Relaxed structures from a DFT study of Sc on Co's site in Co (P63/mmc)

They can include metastable forms and reference structures, such as a clean host or a free molecule. Learned potentials proposed many of the starting structures, and made any amorphous part.

A periodic cell (Co95Sc, net moment 158.9 μB), relaxed in RPBE:
96
Lattice="10.0649 0 0 -5.0325 8.7165 0 0 0 12.2159" pbc="T T T"
Co 2.603 1.442 1.013
Co 7.469 1.442 1.013
Sc 0.004 1.454 1.014
Co 5.036 1.451 1.013
Co 3.787 3.638 1.013
Co 6.286 3.638 1.013
Co -1.286 3.711 1.013
Co 1.293 3.711 1.013
Co -2.51 5.814 1.013
Co 0.004 5.83 1.013
Co 2.517 5.814 1.013
Co 5.036 5.802 1.013
Co -3.719 7.926 1.013
Co 3.726 7.925 1.013
Co -1.239 7.983 1.013
Co 1.246 7.982 1.013
Co 2.498 2.894 3.025
Co 7.574 2.894 3.025
Co 5.036 7.29 3.025
Co 1.306 0.702 3.146
Co 3.788 0.723 3.058
Co 6.284 0.723 3.058
Co 8.767 0.702 3.146
Co 5.036 2.905 3.05
Co 0.004 2.957 3.146
Co -1.255 5.097 3.058
Co 1.263 5.097 3.058
Co 3.777 5.086 3.05
Co 6.296 5.086 3.05
Co -2.503 7.259 3.058
Co 0.004 7.265 3.062
Co 2.511 7.259 3.058
Co 0.004 1.454 5.094
Co 2.531 1.461 5.103
Co 5.036 1.458 5.093
Co 7.541 1.461 5.103
Co -1.266 3.64 5.103
Co 1.273 3.64 5.103
Co 3.779 3.634 5.077
Co 6.293 3.634 5.077
Co -2.516 5.81 5.092
Co 0.004 5.811 5.093
Co 2.523 5.81 5.092
Co 5.036 5.811 5.077
Co -3.771 7.978 5.103
Co -1.256 7.992 5.093
Co 1.263 7.992 5.093
Co 3.778 7.978 5.103
Co 1.268 0.724 7.12
Co 3.783 0.723 7.12
Co 6.289 0.723 7.121
Co 8.805 0.724 7.121
Co 0.004 2.914 7.121
Co 2.524 2.909 7.12
Co 5.036 2.909 7.12
Co 7.548 2.909 7.121
Co -1.253 5.093 7.121
Co 1.26 5.093 7.12
Co 3.78 5.085 7.12
Co 6.292 5.085 7.121
Co -2.506 7.263 7.121
Co 0.004 7.265 7.12
Co 2.513 7.263 7.121
Co 5.036 7.26 7.121
Co 0.004 1.454 9.148
Co 2.531 1.461 9.139
Co 5.036 1.458 9.15
Co 7.541 1.461 9.139
Co -1.266 3.64 9.139
Co 1.273 3.64 9.139
Co -2.516 5.81 9.149
Co 0.004 5.811 9.149
Co 2.523 5.81 9.15
Co -3.771 7.978 9.139
Co -1.255 7.992 9.149
Co 1.262 7.992 9.149
Co 3.778 7.978 9.139
Co 3.779 3.634 9.166
Co 6.293 3.634 9.165
Co 5.036 5.811 9.165
Co 1.305 0.703 11.095
Co 8.767 0.703 11.096
Co 0.004 2.957 11.096
Co 3.788 0.723 11.183
Co 6.284 0.723 11.183
Co 2.498 2.894 11.216
Co 5.036 2.905 11.191
Co 7.574 2.894 11.216
Co -1.255 5.097 11.183
Co 1.263 5.097 11.183
Co 3.777 5.087 11.191
Co 6.296 5.087 11.191
Co -2.503 7.259 11.183
Co 0.004 7.265 11.179
Co 2.511 7.259 11.183
Co 5.036 7.29 11.216

A periodic cell (Co95Sc, net moment 153.9 μB), relaxed in RPBE:
96
Lattice="10.0649 0 0 -5.0325 8.7165 0 0 0 12.2159" pbc="T T T"
Co 2.599 1.442 1.018
Co 5.032 1.449 1.018
Co 7.466 1.442 1.018
Sc 0 1.453 1.018
Co 3.782 3.636 1.018
Co 6.283 3.636 1.018
Co -1.29 3.709 1.018
Co 1.29 3.709 1.018
Co -2.513 5.813 1.018
Co 0 5.827 1.018
Co 2.513 5.813 1.018
Co 5.032 5.802 1.018
Co -3.724 7.924 1.018
Co 3.724 7.924 1.018
Co -1.244 7.982 1.018
Co 1.244 7.982 1.018
Co 2.494 2.893 3.031
Co 7.571 2.893 3.031
Co 5.032 7.29 3.031
Co 3.784 0.723 3.063
Co 6.281 0.723 3.063
Co 5.032 2.904 3.056
Co -1.26 5.095 3.063
Co 1.26 5.095 3.063
Co 3.773 5.085 3.056
Co 6.292 5.085 3.056
Co -2.508 7.257 3.063
Co 0 7.264 3.067
Co 2.508 7.257 3.063
Co 1.302 0.701 3.153
Co 8.763 0.701 3.153
Co 0 2.956 3.153
Co 0 1.453 5.098
Co 2.528 1.459 5.109
Co 5.032 1.456 5.097
Co 7.537 1.459 5.109
Co -1.27 3.639 5.109
Co 1.27 3.639 5.109
Co 3.775 3.632 5.082
Co 6.29 3.632 5.082
Co -2.519 5.809 5.097
Co 0 5.81 5.098
Co 2.519 5.809 5.097
Co 5.032 5.81 5.082
Co -3.774 7.977 5.109
Co -1.259 7.991 5.098
Co 1.259 7.991 5.098
Co 3.774 7.977 5.109
Co 1.263 0.723 7.126
Co 3.779 0.721 7.126
Co 6.286 0.721 7.126
Co 8.802 0.723 7.126
Co 0 2.912 7.126
Co 2.52 2.907 7.126
Co 5.032 2.908 7.126
Co 7.545 2.907 7.126
Co -1.256 5.091 7.126
Co 1.256 5.091 7.126
Co 3.776 5.083 7.126
Co 6.289 5.083 7.126
Co -2.509 7.262 7.126
Co 0 7.264 7.126
Co 2.509 7.262 7.126
Co 5.032 7.26 7.126
Co 2.528 1.459 9.143
Co 7.537 1.459 9.143
Co -1.27 3.639 9.143
Co 1.27 3.639 9.143
Co -3.774 7.977 9.143
Co 3.774 7.977 9.143
Co 0 1.453 9.154
Co 5.032 1.456 9.155
Co 3.775 3.632 9.17
Co 6.29 3.632 9.17
Co -2.519 5.809 9.155
Co 0 5.81 9.154
Co 2.519 5.809 9.155
Co 5.032 5.81 9.17
Co -1.259 7.991 9.154
Co 1.259 7.991 9.154
Co 1.302 0.701 11.099
Co 8.763 0.701 11.099
Co 0 2.956 11.099
Co 3.784 0.723 11.189
Co 6.281 0.723 11.189
Co 2.494 2.893 11.22
Co 5.032 2.904 11.196
Co 7.571 2.893 11.22
Co -1.26 5.095 11.189
Co 1.26 5.095 11.189
Co 3.773 5.085 11.196
Co 6.292 5.085 11.196
Co -2.508 7.257 11.189
Co 0 7.264 11.185
Co 2.508 7.257 11.189
Co 5.032 7.29 11.22

A periodic cell (Co95Sc, net moment 147.1 μB), relaxed in PBEsol:
96
Lattice="9.825 0 0 -4.9125 8.5087 0 0 0 11.9028" pbc="T T T"
Sc 0 1.418 0.992
Co 2.531 1.41 0.992
Co 4.912 1.413 0.992
Co 7.294 1.41 0.992
Co 3.69 3.549 0.992
Co 6.134 3.549 0.992
Co -1.258 3.614 0.992
Co 1.258 3.614 0.992
Co -2.452 5.675 0.992
Co 0 5.685 0.992
Co 2.452 5.675 0.992
Co 4.912 5.665 0.992
Co -3.64 7.739 0.992
Co 3.64 7.739 0.992
Co -1.217 7.793 0.992
Co 1.217 7.793 0.992
Co 3.693 0.706 2.984
Co 6.132 0.706 2.984
Co 2.437 2.825 2.958
Co 4.912 2.835 2.977
Co 7.388 2.825 2.958
Co -1.23 4.972 2.984
Co 1.23 4.972 2.984
Co 3.683 4.964 2.977
Co 6.142 4.964 2.977
Co -2.45 7.085 2.984
Co 0 7.091 2.984
Co 2.45 7.085 2.984
Co 4.912 7.112 2.958
Co 1.269 0.686 3.063
Co 8.556 0.686 3.063
Co 0 2.883 3.063
Co 0 1.418 4.964
Co 2.467 1.423 4.978
Co 4.912 1.422 4.965
Co 7.358 1.423 4.978
Co 3.685 3.546 4.952
Co 6.14 3.546 4.952
Co -1.238 3.552 4.978
Co 1.238 3.552 4.978
Co -2.459 5.671 4.965
Co 0 5.672 4.966
Co 2.459 5.671 4.965
Co 4.912 5.672 4.952
Co -3.683 7.788 4.978
Co -1.228 7.8 4.966
Co 1.228 7.8 4.966
Co 3.683 7.788 4.978
Co 1.231 0.707 6.943
Co 3.688 0.705 6.943
Co 6.137 0.705 6.943
Co 8.594 0.707 6.943
Co 0 2.84 6.943
Co 2.459 2.838 6.943
Co 4.912 2.839 6.943
Co 7.366 2.838 6.943
Co -1.227 4.969 6.943
Co 1.227 4.969 6.943
Co 3.687 4.962 6.943
Co 6.138 4.962 6.943
Co -2.451 7.089 6.943
Co 0 7.091 6.943
Co 2.451 7.089 6.943
Co 4.912 7.087 6.943
Co 0 1.418 8.923
Co 2.467 1.423 8.909
Co 4.912 1.422 8.922
Co 7.358 1.423 8.909
Co 3.685 3.546 8.934
Co 6.14 3.546 8.934
Co -1.238 3.552 8.909
Co 1.238 3.552 8.909
Co -2.459 5.671 8.922
Co 0 5.672 8.921
Co 2.459 5.671 8.922
Co 4.912 5.672 8.934
Co -3.683 7.788 8.909
Co -1.228 7.8 8.921
Co 1.228 7.8 8.921
Co 3.683 7.788 8.909
Co 1.269 0.686 10.824
Co 8.556 0.686 10.824
Co 0 2.883 10.824
Co 3.693 0.706 10.902
Co 6.132 0.706 10.902
Co 2.437 2.825 10.929
Co 4.912 2.835 10.909
Co 7.388 2.825 10.929
Co -1.23 4.972 10.902
Co 1.23 4.972 10.902
Co 3.683 4.964 10.909
Co 6.142 4.964 10.909
Co -2.45 7.085 10.902
Co 0 7.091 10.902
Co 2.45 7.085 10.902
Co 4.912 7.112 10.929
